Relaxed crystal structures

ScVO4 (Cmcm), relaxed in r2SCAN+U:
{"group": "Cmcm", "cell": {"a": 5.685, "b": 8.432, "c": 6.517}, "sites": [["Sc", "4a", 0, 0, 0], ["V", "4c", 0, 0.3598, 0.25], ["O", "8f", 0, 0.2448, 0.0431], ["O", "8g", 0.24, 0.9752, 0.25]]}

ZrVO4 (Cmmm), relaxed in r2SCAN+U:
{"group": "Cmmm", "cell": {"a": 6.51, "b": 6.636, "c": 3.149}, "sites": [["Zr", "2a", 0, 0, 0], ["V", "2c", 0.5, 0, 0.5], ["O", "4h", 0.2104, 0, 0.5], ["O", "4i", 0, 0.3149, 0]]}

ZrTiO4 (Cmcm), no spin, relaxed in r2SCAN+U:
{"group": "Cmcm", "cell": {"a": 6, "b": 8.351, "c": 6.613}, "sites": [["Zr", "4a", 0, 0, 0], ["Ti", "4c", 0, 0.3677, 0.25], ["O", "8f", 0, 0.2442, 0.0346], ["O", "8g", 0.2262, 0.9809, 0.25]]}
